Relaxed point defects in AlBiCdTe (Pmn21)

Each is one defect in a periodic cell, named by the atoms that it adds and removes. Nearby atoms may have rearranged, and its site needn't be the most stable one. Unless it was free, the lattice is the bulk crystal's, which may come from another functional.

One interstitial Cd atom (Al12Bi12Cd13Te12, charge +2), relaxed in r2SCAN+rVV10:
49
Lattice="0 9.072 -6.4512 0 9.072 6.4512 13.5409 0 0" pbc="T T T"
Bi 6.646 10.09 -5.076
Bi 11.413 10.084 -5.083
Bi 2.259 10.203 -4.896
Cd 9.032 10.348 -3.358
Al 2.259 7.944 -3.348
Al 6.73 7.927 -3.313
Al 11.326 7.927 -3.311
Cd 6.7 12.365 -3.214
Cd 11.375 12.357 -3.222
Cd 2.261 12.436 -3.141
Bi 0.029 8.032 -1.765
Bi 4.488 8.031 -1.764
Bi 9.027 7.897 -1.696
Te 9.031 3.374 -1.469
Te 0.014 3.453 -1.493
Te 4.505 3.452 -1.492
Te 0.006 12.484 -1.458
Te 4.518 12.484 -1.46
Te 9.036 12.542 -1.422
Al 0.2 1.172 -0.223
Al 4.319 1.172 -0.221
Al 9.027 1.085 -0.122
Al 0.029 10.2 -0.117
Al 4.49 10.202 -0.118
Al 9.029 10.192 -0.058
Cd 0.033 5.86 0.039
Cd 4.479 5.858 0.039
Cd 4.529 14.913 0.048
Cd 13.523 14.915 0.048
Cd 9.026 15.07 0.133
Cd 9.03 5.64 0.201
Bi 6.744 10.158 1.431
Bi 11.314 10.156 1.43
Bi 2.26 10.173 1.456
Te 2.256 14.778 1.717
Te 2.257 5.73 1.764
Te 6.724 5.725 1.767
Te 11.333 5.725 1.77
Te 6.766 14.739 1.769
Te 11.286 14.739 1.77
Al 2.259 8.009 3.11
Al 6.752 8.022 3.118
Al 11.304 8.023 3.121
Cd 2.259 12.371 3.228
Cd 6.769 12.3 3.274
Cd 11.293 12.298 3.271
Bi 9.027 8.024 4.636
Bi 0.008 8.016 4.684
Bi 4.51 8.017 4.685

Cd in place of one Te atom (Al12Bi12Cd13Te11, charge +4), relaxed in r2SCAN+rVV10:
48
Lattice="0 9.072 -6.4512 0 9.072 6.4512 13.5409 0 0" pbc="T T T"
Bi 11.322 9.949 -5.158
Bi 2.299 10.056 -5.042
Bi 6.796 10.142 -4.989
Cd 10.853 12.229 -3.646
Cd 2.728 12.342 -3.52
Al 6.762 7.944 -3.406
Al 2.401 7.957 -3.297
Al 11.274 8.055 -3.218
Cd 6.677 12.32 -3.207
Bi 8.972 7.94 -1.802
Bi 0.071 8.092 -1.837
Bi 4.611 7.985 -1.74
Te 4.543 3.405 -1.469
Te 0.006 3.469 -1.472
Te 9.017 3.414 -1.439
Te 4.521 12.526 -1.417
Te 9.124 12.463 -1.424
Al 4.517 10.192 -0.186
Al 4.569 1.143 -0.132
Al 8.995 1.126 -0.134
Al 0.074 1.21 -0.14
Al 8.914 10.076 -0.134
Cd 4.552 5.797 0.045
Cd 0.059 5.907 -0.001
Cd 8.963 15.04 0.023
Cd 9.057 5.833 0.076
Cd 4.522 14.958 0.067
Al 13.493 9.775 0.236
Cd 11.525 12.318 0.204
Cd 0.106 15.431 0.36
Bi 2.317 10.227 1.457
Bi 6.705 10.206 1.452
Te 6.807 5.645 1.742
Te 11.361 5.7 1.742
Te 2.272 5.751 1.725
Bi 11.086 9.889 1.658
Te 6.78 14.729 1.735
Te 2.333 14.729 1.828
Te 11.263 14.755 1.762
Al 6.705 7.953 2.969
Al 2.432 8.002 3.073
Cd 6.787 12.346 3.298
Cd 2.278 12.316 3.355
Cd 11.268 12.251 3.395
Al 11.337 7.642 3.494
Bi 0.183 8.111 4.644
Bi 8.903 8.081 4.593
Bi 4.611 8.024 4.7

Cd in place of one Te atom (Al12Bi12Cd13Te11, charge -4), loosely relaxed in r2SCAN+rVV10:
48
Lattice="0 9.072 -6.4512 0 9.072 6.4512 13.5409 0 0" pbc="T T T"
Bi 2.25 10.161 -5.045
Bi 6.797 10.229 -5.008
Bi 11.315 10.467 -4.823
Cd 1.094 12.41 -3.604
Al 6.778 8.045 -3.354
Al 11.299 8.114 -3.402
Al 2.221 8.021 -3.317
Cd 6.826 12.277 -2.916
Cd 12.3 12.418 -2.05
Bi 4.515 8.089 -1.784
Bi 9.047 8.074 -1.777
Bi 13.495 7.991 -1.746
Te 4.334 12.427 -1.561
Te 9.307 12.434 -1.577
Te 0.004 3.342 -1.47
Te 4.457 3.346 -1.504
Te 9.012 3.356 -1.446
Cd 1.413 12.533 -0.821
Al 13.338 10.418 -0.428
Cd 13.117 14.501 -0.225
Al 4.514 1.043 -0.116
Al 13.458 1.009 -0.112
Al 9.05 10.254 -0.084
Al 9.148 1.049 -0.042
Cd 4.584 5.845 -0.038
Cd 13.455 5.801 0.046
Cd 9.118 5.866 0.032
Al 4.384 10.236 -0.042
Cd 8.979 14.797 -0.007
Cd 4.424 14.798 0.067
Bi 2.041 10.03 1.436
Bi 6.731 10.149 1.426
Bi 11.316 10.086 1.474
Te 2.308 5.731 1.643
Te 6.807 5.622 1.747
Te 2.111 14.852 1.744
Te 11.26 5.532 1.83
Te 6.726 14.771 1.785
Te 11.157 14.825 1.847
Al 6.784 7.933 3.075
Al 11.292 7.871 3.063
Cd 2.202 12.33 3.122
Al 2.225 7.918 3.172
Cd 6.761 12.304 3.281
Cd 11.272 12.305 3.262
Bi 4.541 7.932 4.678
Bi 13.477 7.886 4.728
Bi 9.036 7.976 4.668

Cd in place of one Te atom (Al12Bi12Cd13Te11, charge -1, atomic moments summing to 0.4 μB), loosely relaxed in r2SCAN+rVV10:
48
Lattice="0 9.072 -6.4512 0 9.072 6.4512 13.5409 0 0" pbc="T T T"
Bi 6.743 10.121 -5.025
Bi 11.286 10.187 -4.95
Bi 2.192 10.355 -4.786
Al 2.242 7.964 -3.414
Al 6.735 7.99 -3.286
Al 11.304 8 -3.279
Cd 6.548 12.349 -3.299
Cd 10.963 12.429 -3.201
Cd 1.691 11.808 -2.128
Bi 0.053 7.761 -1.76
Bi 9.019 8.067 -1.765
Bi 4.456 7.97 -1.738
Te 0.009 3.384 -1.463
Te 9.083 3.398 -1.464
Te 8.704 12.515 -1.461
Te 4.492 3.404 -1.44
Te 4.423 12.43 -1.439
Cd 12.633 12.412 -1.055
Al 0.375 10.038 -0.341
Cd 0.073 14.791 -0.229
Al 9.045 1.103 -0.099
Al 4.605 10.165 -0.079
Al 9.07 10.246 -0.108
Al 0.037 1.142 -0.04
Al 4.401 1.144 -0.014
Cd 8.993 5.87 0.029
Cd 9.137 14.947 0.013
Cd 4.628 14.859 0.072
Cd 0.143 5.713 0.205
Cd 4.309 5.815 0.156
Bi 11.504 10.266 1.245
Bi 2.375 10.058 1.524
Bi 6.843 10.149 1.505
Te 6.708 5.757 1.739
Te 11.264 5.775 1.74
Te 2.277 14.758 1.68
Te 11.373 14.851 1.745
Te 6.878 14.794 1.79
Te 2.226 5.444 2.072
Al 11.37 8.095 3.037
Al 2.284 7.867 3.142
Al 6.748 7.999 3.191
Cd 2.247 12.346 3.235
Cd 11.327 12.372 3.195
Cd 6.779 12.352 3.31
Bi 9.101 8.063 4.615
Bi 0.027 8.111 4.679
Bi 4.489 8.021 4.766

Cd in place of one Te atom (Al12Bi12Cd13Te11, charge -3, atomic moments summing to 0.5 μB), relaxed in r2SCAN+rVV10:
48
Lattice="0 9.072 -6.4512 0 9.072 6.4512 13.5409 0 0" pbc="T T T"
Bi 2.206 10.038 -5.106
Bi 6.8 10.19 -4.99
Bi 11.311 10.479 -4.765
Al 11.28 8.075 -3.414
Cd 1.361 12.181 -3.441
Al 2.224 7.963 -3.298
Al 6.774 8.002 -3.321
Cd 6.842 12.325 -3.039
Cd 12.243 12.425 -1.947
Bi 13.482 7.891 -1.766
Bi 9.054 8.037 -1.756
Bi 4.502 8.06 -1.753
Te 4.415 12.439 -1.592
Te 9.238 12.435 -1.578
Te 4.451 3.379 -1.488
Te 9.035 3.364 -1.464
Te 13.529 3.365 -1.474
Cd 1.452 12.569 -0.734
Al 13.355 10.34 -0.552
Cd 13.174 14.612 -0.297
Al 4.532 1.09 -0.105
Al 13.385 1.059 -0.112
Al 9.029 10.247 -0.097
Al 4.426 10.256 -0.072
Al 9.154 1.09 -0.024
Cd 4.497 5.844 0.043
Cd 4.426 14.824 0.024
Cd 8.969 14.812 -0.032
Cd 9.144 5.83 0.06
Cd 13.441 5.771 0.12
Bi 2.039 10.08 1.353
Bi 11.34 10.105 1.398
Bi 6.734 10.166 1.441
Te 6.797 5.676 1.74
Te 2.114 14.821 1.716
Te 2.239 5.668 1.77
Te 6.719 14.775 1.755
Te 11.182 14.821 1.777
Te 11.267 5.498 1.912
Al 11.262 7.903 3.024
Al 2.189 7.959 3.146
Al 6.779 7.973 3.106
Cd 2.201 12.319 3.141
Cd 11.28 12.313 3.209
Cd 6.759 12.333 3.285
Bi 4.502 7.991 4.664
Bi 9.046 8.02 4.68
Bi 13.444 7.989 4.678

Cd in place of one Bi atom (Al12Bi11Cd13Te12, charge +1), relaxed in r2SCAN+rVV10:
48
Lattice="0 9.072 -6.4512 0 9.072 6.4512 13.5409 0 0" pbc="T T T"
Bi 2.305 10.096 -5.08
Bi 11.17 10.132 -5.027
Bi 6.755 10.199 -4.933
Al 2.241 7.995 -3.323
Al 6.769 7.977 -3.34
Al 11.294 8.005 -3.311
Cd 2.289 12.373 -3.314
Cd 11.25 12.417 -3.288
Cd 6.772 12.396 -3.152
Bi 0 7.982 -1.768
Bi 4.506 8.022 -1.788
Bi 9.03 8.012 -1.779
Te 0.008 12.376 -1.577
Te 4.516 3.413 -1.469
Te 9.03 3.435 -1.455
Te 13.529 3.445 -1.526
Te 4.473 12.46 -1.512
Te 9.059 12.467 -1.499
Al 4.597 1.129 -0.151
Al 8.913 1.147 -0.145
Al 0.015 10.139 -0.078
Al 4.499 10.198 -0.132
Al 9.047 10.194 -0.131
Cd 4.49 5.849 0.04
Cd 4.606 14.885 -0.039
Cd 8.931 14.892 -0.032
Al 13.487 1.365 0.063
Cd -0.001 5.847 0.117
Cd 9.092 5.861 0.079
Cd 0.007 14.313 0.406
Bi 6.775 10.219 1.392
Bi 2.279 10.077 1.48
Bi 11.28 10.11 1.469
Te 6.778 5.696 1.709
Te 2.364 14.796 1.735
Te 11.186 14.82 1.724
Te 2.273 5.796 1.803
Te 6.768 14.755 1.776
Te 11.307 5.858 1.863
Al 6.773 8.012 2.966
Cd 2.31 12.3 3.225
Cd 11.22 12.33 3.215
Al 2.361 8.013 3.349
Cd 6.777 12.328 3.288
Al 11.188 8.11 3.39
Cd 0.029 8.289 4.441
Bi 4.693 8.032 4.679
Bi 8.846 8.045 4.691

Cd in place of one Bi atom (Al12Bi11Cd13Te12, charge -1), relaxed in r2SCAN+rVV10:
48
Lattice="0 9.072 -6.4512 0 9.072 6.4512 13.5409 0 0" pbc="T T T"
Bi 2.153 10.148 -5.089
Bi 11.389 10.143 -5.093
Bi 6.774 10.208 -4.929
Al 2.193 7.973 -3.406
Al 11.347 7.97 -3.406
Al 6.769 8.002 -3.284
Cd 2.27 12.271 -3.216
Cd 11.269 12.263 -3.22
Cd 6.775 12.332 -3.035
Bi 4.448 8 -1.795
Bi 9.091 7.995 -1.796
Bi 0 8.002 -1.737
Te 4.455 3.362 -1.502
Te 9.087 3.36 -1.5
Te 0.001 3.698 -1.493
Te 13.539 12.279 -1.479
Te 4.46 12.429 -1.389
Te 9.087 12.426 -1.384
Cd 13.535 14.953 -0.589
Al 0.003 1.312 -0.42
Al 9.032 1.119 -0.051
Al 4.511 1.125 -0.046
Cd 4.479 5.792 0.014
Cd 9.048 5.79 0.016
Al 0 10.084 0.032
Al 4.427 10.126 -0.042
Al 9.118 10.119 -0.042
Cd 4.537 14.874 0.134
Cd 9.001 14.871 0.138
Cd 13.539 5.965 0.256
Bi 6.773 10.128 1.416
Te 2.097 14.823 1.573
Te 11.443 14.818 1.576
Te 6.763 5.638 1.742
Bi 2.234 9.982 1.651
Bi 11.311 9.973 1.655
Te 2.32 5.716 1.859
Te 11.214 5.707 1.855
Te 6.768 14.734 1.874
Al 6.766 7.946 3.04
Cd 2.189 12.409 3.144
Cd 11.353 12.403 3.145
Cd 6.771 12.245 3.332
Al 2.321 7.838 3.531
Al 11.214 7.825 3.53
Cd 13.536 8.292 4.565
Bi 4.697 7.994 4.788
Bi 8.837 7.987 4.786

Al in place of one Te atom (Al13Bi12Cd12Te11, charge +3), relaxed in r2SCAN+rVV10:
48
Lattice="0 9.072 -6.4512 0 9.072 6.4512 13.5409 0 0" pbc="T T T"
Bi 6.771 10.211 -4.976
Bi 11.344 10.161 -4.953
Bi 2.213 10.194 -4.937
Al 6.766 7.964 -3.41
Al 11.165 7.944 -3.319
Al 2.386 7.952 -3.337
Cd 6.762 12.416 -3.191
Cd 1.711 12.177 -2.858
Cd 11.749 12.186 -2.916
Bi 0.008 8.134 -1.841
Bi 4.581 7.929 -1.728
Bi 8.954 7.935 -1.734
Te 4.359 12.469 -1.607
Te 9.162 12.476 -1.596
Te 4.499 3.439 -1.507
Te 9.051 3.432 -1.503
Te 0.001 3.555 -1.473
Al 0.018 10.843 -0.836
Al 4.621 10.223 -0.256
Al 8.932 10.22 -0.25
Al 4.511 1.21 -0.072
Al 9.034 1.203 -0.068
Al 0.015 1.292 -0.094
Cd 4.505 14.9 -0.146
Cd 9.044 14.914 -0.136
Cd 4.45 5.765 0.143
Cd 9.07 5.77 0.133
Cd 0.003 5.87 0.137
Cd 0.004 15.45 0.182
Al 0.012 8.671 1.006
Bi 2.209 10.393 1.195
Bi 11.355 10.397 1.185
Bi 6.774 10.292 1.444
Te 6.772 14.829 1.579
Te 2.289 14.791 1.666
Te 11.262 14.791 1.67
Te 6.766 5.769 1.776
Te 2.186 5.585 1.915
Te 11.342 5.607 1.897
Al 2.271 8.013 3.01
Al 11.278 8.024 3.016
Al 6.767 8.089 3.063
Cd 6.778 12.504 3.232
Cd 2.23 12.413 3.273
Cd 11.314 12.407 3.27
Bi 0.006 8.29 4.548
Bi 4.496 8.149 4.62
Bi 9.045 8.15 4.614

Al in place of one Te atom (Al13Bi12Cd12Te11, charge +5), relaxed in r2SCAN+rVV10:
48
Lattice="0 9.072 -6.4512 0 9.072 6.4512 13.5409 0 0" pbc="T T T"
Bi 2.36 10.013 -5.096
Bi 11.208 10.027 -5.071
Bi 6.783 10.347 -4.732
Al 0.024 9.919 -3.619
Cd 10.922 12.392 -3.451
Al 6.769 7.973 -3.391
Cd 2.556 12.365 -3.437
Al 2.375 7.891 -3.203
Al 11.179 7.895 -3.198
Cd 6.765 12.614 -2.977
Bi 0.005 7.971 -1.653
Bi 4.623 8.048 -1.711
Bi 8.921 8.055 -1.721
Te 0.002 3.427 -1.428
Te 4.516 3.501 -1.408
Te 9.035 3.502 -1.397
Te 4.426 12.535 -1.4
Te 9.095 12.543 -1.383
Al 0.004 1.109 -0.201
Al 4.87 1.228 -0.203
Al 8.71 1.225 -0.192
Al 4.614 10.234 -0.123
Al 8.929 10.231 -0.12
Cd 4.558 5.894 0.105
Cd 8.96 5.909 0.097
Cd 4.49 14.926 0.152
Cd 9.055 14.945 0.151
Cd 0.002 5.581 0.325
Cd 0.001 15.336 0.333
Al 0.001 9.839 0.399
Bi 2.415 10.221 1.507
Bi 11.13 10.228 1.507
Bi 6.77 10.285 1.544
Te 2.31 5.819 1.824
Te 6.765 5.806 1.834
Te 11.22 5.832 1.805
Te 2.254 14.739 1.845
Te 11.288 14.744 1.846
Te 6.772 14.781 1.758
Al 6.763 8.086 3.143
Al 2.35 8.093 3.227
Al 11.187 8.096 3.223
Cd 2.273 12.325 3.372
Cd 11.269 12.334 3.372
Cd 6.78 12.457 3.353
Bi 13.538 8.016 4.616
Bi 4.568 8.026 4.807
Bi 8.968 8.035 4.797

Al in place of one Te atom (Al13Bi12Cd12Te11, charge -3), relaxed in r2SCAN+rVV10:
48
Lattice="0 9.072 -6.4512 0 9.072 6.4512 13.5409 0 0" pbc="T T T"
Bi 2.252 10.215 -4.996
Bi 6.772 10.157 -5.019
Bi 11.286 10.223 -4.995
Al 2.228 8.044 -3.323
Al 6.773 8.019 -3.312
Al 11.314 8.047 -3.326
Cd 6.775 12.289 -3.102
Cd 1.942 12.331 -3.028
Cd 11.616 12.328 -3.014
Bi 4.503 8.087 -1.765
Bi 9.04 8.087 -1.764
Bi 0 8.049 -1.715
Te 0.001 3.382 -1.459
Te 4.506 3.358 -1.451
Te 9.033 3.363 -1.451
Te 4.474 12.438 -1.496
Te 9.076 12.441 -1.497
Al 0.015 12.549 -1.405
Al 13.538 10.383 -0.229
Al 4.484 1.044 -0.105
Al 9.058 1.046 -0.109
Al 13.539 1.051 -0.15
Cd 13.538 5.831 0.044
Cd 4.502 5.864 -0.004
Cd 9.042 5.866 0.001
Al 4.473 10.224 -0.039
Al 9.067 10.227 -0.04
Cd 13.536 14.608 0.05
Cd 4.487 14.831 0.067
Cd 9.05 14.832 0.068
Bi 2.187 10.088 1.48
Bi 6.771 10.128 1.473
Bi 11.352 10.092 1.482
Te 6.77 5.647 1.73
Te 2.293 5.674 1.726
Te 11.249 5.67 1.733
Te 2.272 14.815 1.84
Te 6.768 14.776 1.805
Te 11.265 14.817 1.84
Al 2.224 7.926 3.138
Al 6.769 7.924 3.114
Al 11.313 7.927 3.135
Cd 2.249 12.31 3.241
Cd 11.293 12.313 3.244
Cd 6.77 12.309 3.292
Bi 4.513 7.945 4.681
Bi 9.025 7.944 4.68
Bi 13.537 7.882 4.759

Al in place of one Te atom (Al13Bi12Cd12Te11, charge +2, atomic moments summing to 0.5 μB), relaxed in r2SCAN+rVV10:
48
Lattice="0 9.072 -6.4512 0 9.072 6.4512 13.5409 0 0" pbc="T T T"
Bi 2.217 10.229 -4.952
Bi 6.772 10.203 -4.982
Bi 11.341 10.202 -4.965
Al 2.357 7.985 -3.369
Al 6.766 7.969 -3.389
Al 11.19 7.978 -3.353
Cd 6.761 12.435 -3.228
Cd 11.794 12.174 -2.88
Cd 1.68 12.153 -2.824
Bi 0.006 8.086 -1.861
Bi 4.552 7.951 -1.744
Bi 8.983 7.956 -1.747
Te 4.368 12.477 -1.627
Te 9.155 12.488 -1.621
Te 9.045 3.444 -1.504
Te 0.003 3.529 -1.476
Te 4.504 3.45 -1.506
Al 0.014 10.753 -0.792
Al 4.611 10.242 -0.255
Al 8.94 10.243 -0.253
Al 4.511 1.21 -0.078
Al 9.037 1.205 -0.074
Al 0.014 1.26 -0.113
Cd 4.514 14.896 -0.131
Cd 9.032 14.908 -0.122
Cd 4.435 5.79 0.141
Cd 9.089 5.793 0.133
Cd 0.008 5.863 0.139
Cd 0.002 15.461 0.184
Al 0.007 8.575 1.066
Bi 2.232 10.383 1.209
Bi 11.327 10.394 1.199
Bi 6.774 10.261 1.439
Te 6.771 14.825 1.601
Te 2.286 14.796 1.67
Te 11.26 14.796 1.673
Te 6.766 5.805 1.766
Te 2.201 5.584 1.929
Te 11.334 5.606 1.908
Al 2.27 8.051 2.968
Al 11.277 8.065 2.969
Al 6.769 8.094 3.123
Cd 6.775 12.472 3.223
Cd 2.232 12.404 3.266
Cd 11.314 12.403 3.267
Bi 0.004 8.273 4.531
Bi 4.462 8.138 4.636
Bi 9.08 8.14 4.631

Al in place of one Te atom (Al13Bi12Cd12Te11, charge +4, atomic moments summing to 0.5 μB), relaxed in r2SCAN+rVV10:
48
Lattice="0 9.072 -6.4512 0 9.072 6.4512 13.5409 0 0" pbc="T T T"
Bi 2.302 9.986 -5.057
Bi 11.232 9.984 -5.061
Bi 6.769 10.274 -4.794
Al 6.77 7.947 -3.365
Cd 2.33 12.328 -3.289
Cd 11.232 12.327 -3.28
Al 2.391 7.877 -3.233
Al 11.145 7.878 -3.235
Al 13.536 10.501 -3.239
Cd 6.777 12.519 -3.056
Bi 13.537 7.964 -1.796
Bi 4.609 8.012 -1.688
Bi 8.928 8.01 -1.687
Te 4.434 12.505 -1.456
Te 9.119 12.502 -1.457
Te 0.002 3.456 -1.414
Te 4.508 3.492 -1.418
Te 9.032 3.49 -1.423
Al 4.717 1.24 -0.12
Al 8.818 1.24 -0.123
Al 13.539 1.157 -0.14
Al 4.593 10.231 -0.124
Al 8.952 10.228 -0.123
Cd 8.996 5.855 0.149
Cd 4.51 14.915 0.066
Cd 9.027 14.912 0.065
Cd 0.002 5.737 0.239
Cd 4.548 5.86 0.15
Al 0 9.827 0.222
Cd 13.539 15.373 0.352
Bi 2.362 10.215 1.464
Bi 11.181 10.213 1.467
Bi 6.772 10.269 1.519
Te 6.769 14.77 1.733
Te 2.285 14.726 1.803
Te 11.253 14.725 1.803
Te 2.269 5.762 1.852
Te 6.773 5.806 1.869
Te 11.275 5.758 1.852
Al 2.322 8.074 3.187
Al 6.77 8.105 3.171
Al 11.222 8.069 3.188
Cd 6.768 12.433 3.337
Cd 2.257 12.318 3.354
Cd 11.287 12.318 3.354
Bi 0.002 8.075 4.643
Bi 4.531 8.071 4.782
Bi 9.011 8.071 4.782

Al in place of one Cd atom (Al25Bi24Cd23Te24, charge +1), relaxed in r2SCAN+rVV10:
96
Lattice="0 9.072 -12.9024 0 -9.072 -12.9024 -13.5409 9.072 0" pbc="T T T"
Bi -2.25 1.085 -24.312
Te -6.774 5.702 -24.018
Al -11.283 7.988 -22.647
Cd -6.768 3.258 -22.53
Cd -2.273 3.286 -22.515
Bi 0 -1.009 -21.097
Bi -9.021 8.017 -21.105
Te -9.012 3.406 -20.79
Te -4.516 3.397 -20.788
Te 0 3.518 -20.716
Al -4.524 1.11 -19.44
Al 0.001 1.138 -19.389
Al -9.014 10.181 -19.439
Cd 0 -3.222 -19.291
Cd -8.995 5.84 -19.279
Cd -4.512 5.845 -19.322
Bi -6.769 1.084 -17.872
Bi -2.273 1.072 -17.88
Bi -11.266 10.144 -17.88
Te -2.139 5.719 -17.661
Te -2.27 -3.361 -17.578
Te -11.273 5.707 -17.577
Te -6.726 5.702 -17.552
Al -6.781 -1.081 -16.206
Al -2.261 -1.092 -16.205
Al -11.281 7.978 -16.206
Al -6.759 7.991 -16.207
Al -2.225 8.023 -16.222
Cd -2.229 3.251 -16.075
Cd -11.313 12.323 -16.074
Cd -11.278 3.291 -16.045
Cd -6.758 3.261 -16.049
Bi -9.052 -1.069 -14.667
Bi -4.519 -1.049 -14.657
Bi 0 -1.04 -14.661
Bi -9.022 8.024 -14.659
Bi -4.489 8.004 -14.667
Te -0.002 -5.667 -14.336
Te -9.019 3.402 -14.332
Te -4.481 3.403 -14.343
Te -0.001 3.405 -14.322
Te -9.061 12.475 -14.343
Al 0.001 -7.939 -12.97
Al -9.043 1.113 -12.991
Al -4.495 1.11 -12.979
Al -13.539 10.183 -12.974
Al -9.046 10.182 -12.98
Al -4.498 10.186 -12.99
Cd -4.524 -3.228 -12.84
Cd -0.001 -3.222 -12.849
Cd -9.02 5.846 -12.84
Cd -4.508 5.836 -12.829
Cd -0.001 5.84 -12.815
Cd -9.035 14.908 -12.83
Bi -6.773 1.077 -11.451
Bi -6.769 10.151 -11.451
Bi -11.289 1.086 -11.409
Bi -2.24 1.063 -11.4
Bi -11.299 10.137 -11.398
Te -2.257 -3.367 -11.123
Te -11.286 5.7 -11.122
Te -6.77 5.703 -11.116
Te -2.255 5.709 -11.098
Te -11.287 14.778 -11.098
Al -6.779 -1.084 -9.774
Al -6.765 7.99 -9.774
Al -2.268 -1.116 -9.734
Al -11.275 7.953 -9.737
Al -2.26 7.989 -9.743
Cd -11.264 3.284 -9.607
Cd -6.771 3.258 -9.63
Cd -2.259 3.265 -9.605
Cd -11.274 12.338 -9.6
Bi -4.53 -1.032 -8.207
Bi -9.014 8.039 -8.208
Bi -4.523 8.018 -8.203
Bi 0 -1.123 -8.121
Te -9.018 3.395 -7.884
Te -4.523 3.408 -7.896
Te -13.539 12.45 -7.882
Al -4.525 1.132 -6.538
Al 0.001 1.119 -6.481
Al -9.014 10.2 -6.534
Al 0 -3.274 -6.371
Cd -9.028 5.844 -6.42
Cd -4.547 5.84 -6.379
Bi -6.769 1.084 -4.971
Bi -2.273 1.115 -4.973
Bi -11.267 10.187 -4.971
Te -11.402 5.718 -4.758
Te -6.814 5.702 -4.65
Al -11.317 8.021 -3.32
Cd -6.783 3.261 -3.147
Cd -2.265 3.293 -3.146
Bi 0 -1.043 -1.731
Te -4.523 3.402 -1.432

Te in place of one Bi atom (Al24Bi23Cd24Te25, charge +1), relaxed in r2SCAN+rVV10:
96
Lattice="0 9.072 -12.9024 0 -9.072 -12.9024 -13.5409 9.072 0" pbc="T T T"
Bi -2.257 1.059 -24.343
Te -6.763 5.688 -24.015
Al -11.276 7.974 -22.661
Cd -2.273 3.23 -22.52
Cd -6.769 3.25 -22.515
Bi 0 -1.063 -21.114
Bi -9.013 8.008 -21.11
Te -9.018 3.398 -20.786
Te -4.516 3.387 -20.791
Te -13.539 12.455 -20.815
Al -4.516 1.103 -19.441
Al 0.001 1.099 -19.425
Al -9.024 10.173 -19.439
Cd -0.001 -3.247 -19.286
Cd -9.024 5.834 -19.286
Cd -4.529 5.813 -19.286
Bi -6.763 1.069 -17.874
Bi -2.262 1.065 -17.886
Bi -11.278 10.136 -17.885
Te -2.257 -3.381 -17.565
Te -11.284 5.69 -17.567
Te -6.773 5.688 -17.556
Te -2.251 5.708 -17.591
Al -6.768 -1.099 -16.208
Al -2.26 -1.097 -16.211
Al -11.28 7.973 -16.211
Al -6.773 7.974 -16.208
Al -2.252 7.969 -16.198
Cd -2.252 3.25 -16.073
Cd -11.292 3.253 -16.067
Cd -6.772 3.25 -16.051
Cd -11.29 12.322 -16.074
Bi -9.026 -1.066 -14.663
Bi -4.51 -1.069 -14.654
Bi 0 -1.062 -14.67
Bi -9.031 8.003 -14.654
Bi -4.515 8.007 -14.663
Te -0.001 -5.684 -14.337
Te -9.043 3.393 -14.333
Te -4.5 3.38 -14.331
Te 0 3.39 -14.342
Te -9.043 12.453 -14.331
Al 0.001 -7.97 -12.987
Al -9.028 1.1 -12.992
Al -4.516 1.092 -12.98
Al 0.001 1.1 -13.005
Al -9.024 10.163 -12.981
Al -4.511 10.173 -12.991
Cd -0.001 -3.234 -12.853
Cd -4.495 -3.236 -12.819
Cd -9.047 5.835 -12.82
Cd -4.519 5.83 -12.838
Cd -0.001 5.829 -12.838
Cd -9.023 14.901 -12.838
Bi -11.282 1.058 -11.441
Bi -6.773 1.073 -11.433
Bi -2.235 1.093 -11.427
Bi -6.768 10.145 -11.434
Bi -11.305 10.166 -11.426
Te -2.223 -3.37 -11.073
Te -11.318 5.7 -11.074
Te -6.778 5.688 -11.113
Te -2.259 5.696 -11.118
Te -11.283 14.767 -11.118
Al -6.762 -1.097 -9.772
Al -2.291 -1.072 -9.773
Al -11.251 7.998 -9.774
Al -6.78 7.975 -9.772
Al -2.266 7.975 -9.759
Cd -11.264 3.229 -9.618
Cd -6.77 3.251 -9.613
Cd -2.269 3.27 -9.608
Cd -11.268 12.342 -9.606
Bi -4.506 -1.062 -8.178
Te 0 -1.035 -8.208
Bi -9.035 8.009 -8.18
Bi -4.529 8.009 -8.208
Te -9.021 3.384 -7.888
Te -4.518 3.399 -7.887
Te 0.001 3.359 -7.898
Al -4.531 1.122 -6.535
Al -13.539 10.197 -6.487
Al -9.008 10.192 -6.534
Cd -0.001 -3.306 -6.382
Cd -9.012 5.812 -6.385
Cd -4.516 5.834 -6.384
Bi -2.275 1.044 -4.988
Bi -6.776 1.07 -4.971
Bi -11.263 10.117 -4.987
Te -11.29 5.709 -4.69
Te -6.768 5.688 -4.654
Al -11.29 7.969 -3.295
Cd -2.249 3.252 -3.165
Cd -6.769 3.251 -3.148
Bi 0 -1.064 -1.749
Te -4.499 3.393 -1.43
